Relaxed structures: P-3m1 Pr2O2Se(0001) on P213 RuSi(100)

5 cells of Pr2O2Se(0001) on 3 of RuSi(100), with [1-100] along [011]; the film is strained by −1.0% and −4.7% in the plane and +2.6% along its normal. The learned potential PET-MAD placed the film on the substrate, for up to three pairs of terminations. DFT then relaxed up to 6 Å on each side of the interface, with the rest of the substrate held and the rest of the film rigid, and the same atoms of each slab alone.

The interface (30 O, 30 Pr, 60 Ru, 15 Se and 60 Si atoms), relaxed in r2SCAN+rVV10:
195
Lattice="4.7012 4.7012 0 -9.4023 4.7012 0 0 0 57.6" pbc="T T F"
Ru 0.489 2.013 6.86
Si -1.817 2.802 6.891
Ru -4.212 6.714 6.86
Ru 0.489 6.714 6.86
Si -6.518 7.503 6.891
Si -1.817 7.503 6.891
Si -4.279 4.338 7.588
Si 0.423 4.338 7.588
Si -4.279 9.039 7.588
Ru -6.551 5.182 7.742
Ru -1.85 5.182 7.742
Ru 2.851 5.182 7.742
Si -0.424 1.938 9.082
Ru -2.861 2.915 9.075
Ru 1.84 2.915 9.075
Si -5.126 6.639 9.082
Si -0.424 6.639 9.082
Ru -2.861 7.616 9.075
Si -7.449 5.135 9.955
Si -2.748 5.135 9.955
Si 1.954 5.135 9.955
Ru -5.251 4.15 10.094
Ru -0.55 4.15 10.094
Ru -5.251 8.851 10.094
Ru 0.548 1.786 11.314
Ru -4.153 6.488 11.314
Ru 0.548 6.488 11.314
Si -1.935 2.766 11.466
Si 2.766 2.766 11.466
Si -1.935 7.467 11.466
Si -4.288 4.288 12.286
Si 0.413 4.288 12.286
Si -4.288 8.99 12.286
Ru -6.487 5.266 12.438
Ru -1.786 5.266 12.438
Ru 2.915 5.266 12.438
Ru -2.915 2.915 13.659
Ru 1.786 2.915 13.659
Ru -2.915 7.616 13.659
Si -0.413 1.938 13.811
Si -5.114 6.639 13.811
Si -0.413 6.639 13.811
Si -7.465 5.114 14.637
Si -2.763 5.114 14.637
Si 1.938 5.114 14.637
Ru -5.266 4.136 14.789
Ru -0.565 4.136 14.789
Ru 4.136 4.136 14.789
Ru 0.565 1.786 16.01
Ru -4.136 6.487 16.01
Ru 0.565 6.487 16.01
Si -1.938 2.763 16.162
Si 2.763 2.763 16.162
Si -1.938 7.465 16.162
Si -4.288 4.288 16.987
Si 0.413 4.288 16.987
Si -4.288 8.99 16.987
Ru -6.487 5.266 17.139
Ru -1.786 5.266 17.139
Ru 2.915 5.266 17.139
Ru -2.915 2.915 18.36
Ru 1.786 2.915 18.36
Ru -2.915 7.616 18.36
Si -0.413 1.938 18.512
Si -5.114 6.639 18.512
Si -0.413 6.639 18.512
Si -7.465 5.114 19.338
Si -2.763 5.114 19.338
Si 1.938 5.114 19.338
Ru -5.266 4.136 19.49
Ru -0.565 4.136 19.49
Ru 4.136 4.136 19.49
Ru 0.565 1.786 20.711
Ru -4.136 6.487 20.711
Ru 0.565 6.487 20.711
Si -1.938 2.763 20.863
Si 2.763 2.763 20.863
Si -1.938 7.465 20.863
Si -4.288 4.288 21.689
Si 0.413 4.288 21.689
Si -4.288 8.99 21.689
Ru -6.487 5.266 21.841
Ru -1.786 5.266 21.841
Ru 2.915 5.266 21.841
Ru -2.915 2.915 23.061
Ru 1.786 2.915 23.061
Ru -2.915 7.616 23.061
Si -0.413 1.938 23.214
Si -5.114 6.639 23.214
Si -0.413 6.639 23.214
Si 1.93 5.119 24.047
Si -7.466 5.106 24.053
Si -2.769 5.118 24.053
Ru -5.253 4.138 24.166
Ru -0.568 4.134 24.197
Ru -5.258 8.834 24.168
Ru 0.558 1.781 25.394
Ru -4.144 6.498 25.398
Ru 0.542 6.494 25.395
Si 2.763 2.769 25.539
Si -1.968 2.803 25.573
Si -1.93 7.487 25.558
Si -4.254 4.294 26.375
Si 0.442 4.267 26.41
Ru 2.877 5.281 26.428
Si -4.3 8.974 26.416
Ru -6.497 5.256 26.465
Ru -1.813 5.272 26.515
Ru 1.874 2.77 27.744
Ru -2.887 7.568 27.723
Ru -2.927 2.905 27.768
Si -0.381 1.859 27.941
Si -5.063 6.627 27.945
Si -0.437 6.56 28.091
Si 1.755 5.135 28.527
Ru -5.18 4.186 28.671
Ru -0.463 4.165 28.687
Si -7.641 5.162 28.668
Ru 4.095 4.347 28.79
Si -2.842 5.227 28.87
O -6.696 5.09 30.209
O -2.825 5.816 30.541
O -0.042 3.283 30.701
O 3.84 4.048 30.873
O -3.683 2.223 31.095
Pr 2.119 2.593 31.13
Pr -3.442 8.06 31.184
Pr -1.531 1.602 31.278
Pr -0.588 5.387 31.433
Pr -4.422 4.302 31.457
Se 0.684 0.936 33.302
Se -5.05 6.579 33.32
Se -2.183 3.783 33.438
Se 1.605 4.67 33.401
Se -1.372 7.549 33.403
Pr -0.006 3.129 35.449
Pr 3.753 4.073 35.441
Pr -3.771 2.182 35.457
Pr -6.6 5.02 35.459
Pr -2.843 5.944 35.47
O -1.603 1.54 36.103
O 2.158 2.48 36.103
O -4.423 4.361 36.103
O -0.662 5.301 36.103
O -3.483 8.122 36.103
O -3.762 2.203 37.902
O -0.001 3.143 37.902
O 3.76 4.083 37.902
O -6.583 5.024 37.902
O -2.822 5.964 37.902
Pr -1.586 1.557 38.549
Pr 2.175 2.497 38.549
Pr -4.407 4.378 38.549
Pr -0.646 5.318 38.549
Pr -3.467 8.139 38.549
Se 0.61 0.93 40.636
Se -2.211 3.751 40.636
Se 1.55 4.691 40.636
Se -5.031 6.571 40.636
Se -1.27 7.512 40.636
Pr -3.776 2.186 42.724
Pr -0.015 3.126 42.724
Pr 3.746 4.066 42.724
Pr -6.597 5.006 42.724
Pr -2.836 5.946 42.724
O -1.603 1.54 43.372
O 2.158 2.48 43.372
O -4.423 4.361 43.372
O -0.662 5.301 43.372
O -3.483 8.122 43.372
O -3.762 2.203 45.17
O -0.001 3.143 45.17
O 3.76 4.083 45.17
O -6.583 5.024 45.17
O -2.822 5.964 45.17
Pr -1.586 1.557 45.818
Pr 2.175 2.497 45.818
Pr -4.407 4.378 45.818
Pr -0.646 5.318 45.818
Pr -3.467 8.139 45.818
Se 0.602 0.924 47.949
Se -2.219 3.745 47.949
Se 1.542 4.685 47.949
Se -5.04 6.566 47.949
Se -1.279 7.506 47.949
Pr -3.79 2.173 50.082
Pr -0.029 3.113 50.082
Pr 3.732 4.054 50.082
Pr -6.611 4.994 50.082
Pr -2.85 5.934 50.082
O -1.612 1.531 50.697
O 2.149 2.471 50.697
O -4.432 4.352 50.697
O -0.671 5.292 50.697
O -3.492 8.113 50.697

The strained slab of P-3m1 Pr2O2Se(0001) alone (30 O, 30 Pr and 15 Se atoms), relaxed in r2SCAN+rVV10:
75
Lattice="4.7012 4.7012 0 -9.4023 4.7012 0 0 0 33.6" pbc="T T F"
O -3.723 2.251 6.833
O 0.038 3.191 6.833
O 3.798 4.131 6.833
O -6.544 5.072 6.833
O -2.783 6.012 6.833
Pr -1.547 1.606 7.464
Pr 2.214 2.547 7.463
Pr -4.367 4.427 7.464
Pr -0.606 5.367 7.464
Pr -3.427 8.188 7.464
Se 0.641 0.974 9.546
Se -2.18 3.794 9.546
Se 1.581 4.735 9.546
Se -5.001 6.615 9.546
Se -1.24 7.555 9.546
Pr -3.755 2.219 11.626
Pr 0.006 3.159 11.626
Pr 3.767 4.1 11.626
Pr -6.575 5.04 11.626
Pr -2.814 5.98 11.626
O -1.583 1.57 12.275
O 2.178 2.51 12.275
O -4.404 4.391 12.275
O -0.643 5.331 12.275
O -3.463 8.152 12.275
O -3.743 2.233 14.073
O 0.019 3.173 14.073
O 3.779 4.113 14.073
O -6.563 5.054 14.073
O -2.802 5.994 14.073
Pr -1.567 1.587 14.721
Pr 2.194 2.527 14.721
Pr -4.387 4.408 14.721
Pr -0.626 5.348 14.721
Pr -3.447 8.169 14.721
Se 0.63 0.96 16.808
Se -2.191 3.781 16.808
Se 1.57 4.721 16.808
Se -5.012 6.601 16.808
Se -1.251 7.542 16.808
Pr -3.756 2.216 18.896
Pr 0.004 3.156 18.896
Pr 3.765 4.096 18.896
Pr -6.577 5.036 18.896
Pr -2.816 5.976 18.896
O -1.583 1.57 19.544
O 2.178 2.51 19.544
O -4.404 4.391 19.544
O -0.643 5.331 19.544
O -3.463 8.152 19.544
O -3.743 2.233 21.342
O 0.019 3.173 21.342
O 3.779 4.113 21.342
O -6.563 5.054 21.342
O -2.802 5.994 21.342
Pr -1.567 1.587 21.99
Pr 2.194 2.527 21.99
Pr -4.387 4.408 21.99
Pr -0.626 5.348 21.99
Pr -3.447 8.169 21.99
Se 0.621 0.954 24.121
Se -2.199 3.775 24.121
Se 1.562 4.715 24.121
Se -5.02 6.596 24.121
Se -1.259 7.536 24.121
Pr -3.77 2.203 26.254
Pr -0.009 3.143 26.254
Pr 3.752 4.084 26.254
Pr -6.591 5.024 26.254
Pr -2.83 5.964 26.254
O -1.592 1.561 26.869
O 2.169 2.501 26.869
O -4.413 4.382 26.869
O -0.652 5.322 26.869
O -3.473 8.143 26.869
